Relaxed structures: P212121 BaSiO3(001) on P-3m1 CaMg2Bi2(10-11)

3 cells of BaSiO3(001) on 2 of CaMg2Bi2(10-11), with [100] along [1-210]; the film is strained by +3.8% and +3.6% in the plane and −2.5% along its normal. The learned potential PET-MAD placed the film on the substrate, for up to three pairs of terminations. DFT then relaxed up to 6 Å on each side of the interface, with the rest of the substrate held and the rest of the film rigid, and the same atoms of each slab alone.

The interface (18 Ba, 28 Bi, 14 Ca, 28 Mg, 54 O and 18 Si atoms), relaxed in r2SCAN+rVV10:
160
Lattice="4.7341 0 0 0 17.3598 0 0 0 56" pbc="T T F"
Mg 4.728 2.019 7.192
Mg 2.361 10.699 7.192
Bi 2.361 3.544 7.495
Bi 4.728 12.224 7.495
Ca 4.73 5.809 8.055
Bi 2.362 8.034 8.13
Ca 2.363 14.489 8.055
Bi 4.729 16.714 8.13
Mg 2.362 0.822 9.003
Mg 4.729 9.502 9.003
Mg 2.368 3.849 10.421
Mg 0.001 12.529 10.421
Bi 4.733 5.39 11.235
Bi 2.366 14.07 11.235
Ca 2.368 7.703 11.478
Ca 0.001 16.383 11.478
Bi 2.367 1.271 11.887
Bi 0 9.951 11.887
Mg 0 2.792 12.622
Mg 2.367 11.472 12.622
Mg 0 5.819 14.101
Mg 2.367 14.499 14.101
Bi 2.367 7.34 14.837
Bi 0 16.02 14.837
Ca 2.367 0.934 15.169
Ca 0 9.614 15.169
Bi 0 3.208 15.501
Bi 2.367 11.888 15.501
Mg 2.367 4.729 16.236
Mg 0 13.409 16.236
Mg 2.367 7.755 17.715
Mg 0 16.435 17.715
Bi 2.367 0.596 18.451
Bi 0 9.276 18.451
Ca 0 2.87 18.782
Ca 2.367 11.55 18.782
Bi 2.367 5.144 19.114
Bi 0 13.824 19.114
Mg 0 6.665 19.85
Mg 2.367 15.345 19.85
Mg 2.367 1.012 21.329
Mg 0 9.692 21.329
Bi 0 2.533 22.064
Bi 2.367 11.213 22.064
Ca 2.367 4.807 22.396
Ca 0 13.487 22.396
Bi 0 7.081 22.728
Bi 2.367 15.761 22.728
Mg 2.367 8.602 23.463
Mg 0 17.282 23.463
Mg 0 2.949 24.942
Mg 2.367 11.628 24.942
Bi 2.367 4.469 25.678
Bi 0 13.149 25.678
Ca 2.381 15.379 25.992
Ca 4.712 6.77 26.14
Bi 0.045 0.334 26.193
Bi 2.317 9.035 26.466
Mg 2.424 1.844 27.003
Mg 4.671 10.565 27.212
Mg 4.674 13.66 28.54
Mg 2.39 4.835 28.622
Ca 0.093 17.316 29.157
Bi 2.385 15.224 29.334
Bi 4.709 6.274 29.528
Bi 2.523 2.032 29.899
Bi 4.441 11.143 30.14
Ca 2.035 8.719 30.246
Mg 0.188 3.49 30.666
Mg 2.003 12.916 30.899
O 0.487 3.121 32.542
O 1.846 8.273 32.488
O 1.789 13.582 32.777
Ba 4.093 0.325 32.967
Ba 4.216 6.37 32.988
Ba 4.282 11.902 33.47
O 1.739 16.348 33.522
O 1.909 5.161 33.717
Si 1.355 3.646 33.774
Si 2.093 9.076 33.849
Si 2.047 14.791 33.815
O 1.841 10.663 33.935
O 2.576 2.604 34.21
O 3.702 8.828 34.236
O 3.667 14.697 34.232
O 0.251 3.69 35.038
O 1.309 8.38 35.156
O 1.291 14.416 35.264
Si 3.729 2.68 35.435
O 4.232 1.141 35.515
Si 4.461 8.503 35.682
Si 4.412 14.392 35.694
O 4.073 7.048 36.232
O 4.09 12.882 36.156
Ba 1.75 17.201 36.427
Ba 1.788 5.681 36.46
Ba 1.854 11.358 36.592
O 4.255 9.726 36.705
O 3.081 3.314 36.75
O 4.128 15.555 36.762
O 1.61 1.036 38.767
O 1.61 6.822 38.767
O 1.61 12.609 38.767
Ba 3.868 2.78 39.101
Ba 3.868 8.566 39.101
Ba 3.868 14.353 39.101
O 1.582 4.213 39.62
O 1.582 10 39.62
O 1.582 15.786 39.62
Si 1.278 5.763 39.922
Si 1.278 11.549 39.922
Si 1.279 17.336 39.922
O 4.382 0.092 40.277
O 4.382 5.879 40.277
O 4.382 11.665 40.277
O 2.016 0.406 41.353
O 2.016 6.193 41.353
O 2.016 11.98 41.353
Si 3.646 0.524 41.71
Si 3.646 6.31 41.71
Si 3.646 12.097 41.71
O 3.949 2.073 42.009
O 3.949 7.86 42.009
O 3.949 13.646 42.009
Ba 1.5 3.506 42.529
Ba 1.5 9.293 42.529
Ba 1.5 15.079 42.529
O 3.977 5.252 42.865
O 3.977 11.039 42.865
O 3.977 16.825 42.865
O 1.591 2.373 44.824
O 1.591 8.159 44.824
O 1.591 13.946 44.824
Ba 4.144 0.624 45.182
Ba 4.144 6.411 45.182
Ba 4.144 12.198 45.182
O 1.718 4.974 45.786
O 1.718 10.761 45.786
O 1.718 16.547 45.786
Si 1.975 3.388 46.002
Si 1.975 9.175 46.002
Si 1.975 14.961 46.002
O 3.599 3.185 46.301
O 3.599 8.972 46.301
O 3.599 14.758 46.301
O 1.232 2.957 47.427
O 1.232 8.743 47.427
O 1.232 14.53 47.427
Si 4.32 2.891 47.801
Si 4.32 8.678 47.801
Si 4.32 14.464 47.801
O 4.036 1.339 48.127
O 4.036 7.125 48.127
O 4.036 12.912 48.127
Ba 1.772 5.633 48.506
Ba 1.772 11.42 48.506
Ba 1.772 17.206 48.506
O 3.996 4.113 48.769
O 3.996 9.899 48.769
O 3.996 15.686 48.769

The strained slab of P212121 BaSiO3(001) alone (18 Ba, 54 O and 18 Si atoms), relaxed in r2SCAN+rVV10:
90
Lattice="4.7341 0 0 0 17.3598 0 0 0 30.24" pbc="T T F"
O 1.634 2.215 7.155
O 1.634 8 7.158
O 1.634 13.787 7.157
Ba 4.125 0.668 7.453
Ba 4.125 6.455 7.456
Ba 4.126 12.242 7.454
O 1.672 4.981 7.828
O 1.671 10.767 7.825
O 1.671 16.555 7.822
Si 1.957 3.424 8.139
Si 1.956 9.211 8.139
Si 1.956 14.999 8.138
O 3.605 3.355 8.51
O 3.604 9.143 8.51
O 3.604 14.932 8.509
O 1.238 3.117 9.635
O 1.238 8.906 9.635
O 1.237 14.695 9.634
Si 4.346 2.923 9.935
Si 4.346 8.711 9.936
Si 4.346 14.498 9.934
O 4.082 1.34 10.158
O 4.082 7.128 10.158
O 4.082 12.914 10.155
Ba 1.772 5.679 10.765
Ba 1.773 11.467 10.764
Ba 1.773 17.253 10.764
O 3.969 3.952 11.107
O 3.968 9.74 11.108
O 3.967 15.525 11.108
O 1.609 1.064 13.072
O 1.609 6.851 13.072
O 1.609 12.638 13.072
Ba 3.866 2.808 13.406
Ba 3.866 8.595 13.406
Ba 3.866 14.382 13.406
O 1.58 4.242 13.925
O 1.58 10.028 13.925
O 1.58 15.815 13.925
Si 1.277 0.005 14.227
Si 1.277 5.791 14.227
Si 1.277 11.578 14.227
O 4.381 0.121 14.582
O 4.381 5.907 14.582
O 4.381 11.694 14.582
O 2.014 0.435 15.658
O 2.014 6.221 15.658
O 2.014 12.008 15.658
Si 3.645 0.552 16.015
Si 3.645 6.339 16.015
Si 3.645 12.125 16.015
O 3.947 2.102 16.314
O 3.947 7.888 16.314
O 3.947 13.675 16.314
Ba 1.499 3.534 16.834
Ba 1.499 9.321 16.834
Ba 1.499 15.108 16.834
O 3.976 5.281 17.17
O 3.976 11.067 17.17
O 3.976 16.854 17.17
O 1.589 2.401 19.129
O 1.589 8.188 19.129
O 1.589 13.975 19.129
Ba 4.142 0.653 19.488
Ba 4.142 6.44 19.488
Ba 4.142 12.226 19.488
O 1.717 5.003 20.091
O 1.717 10.789 20.091
O 1.717 16.576 20.091
Si 1.973 3.417 20.307
Si 1.973 9.204 20.307
Si 1.973 14.99 20.307
O 3.598 3.214 20.606
O 3.598 9 20.606
O 3.598 14.787 20.606
O 1.231 2.985 21.732
O 1.231 8.772 21.732
O 1.231 14.559 21.732
Si 4.319 2.92 22.106
Si 4.319 8.706 22.106
Si 4.319 14.493 22.106
O 4.034 1.367 22.432
O 4.034 7.154 22.432
O 4.034 12.941 22.432
Ba 1.77 5.662 22.811
Ba 1.77 11.448 22.811
Ba 1.77 17.235 22.811
O 3.995 4.141 23.074
O 3.995 9.928 23.074
O 3.995 15.715 23.074
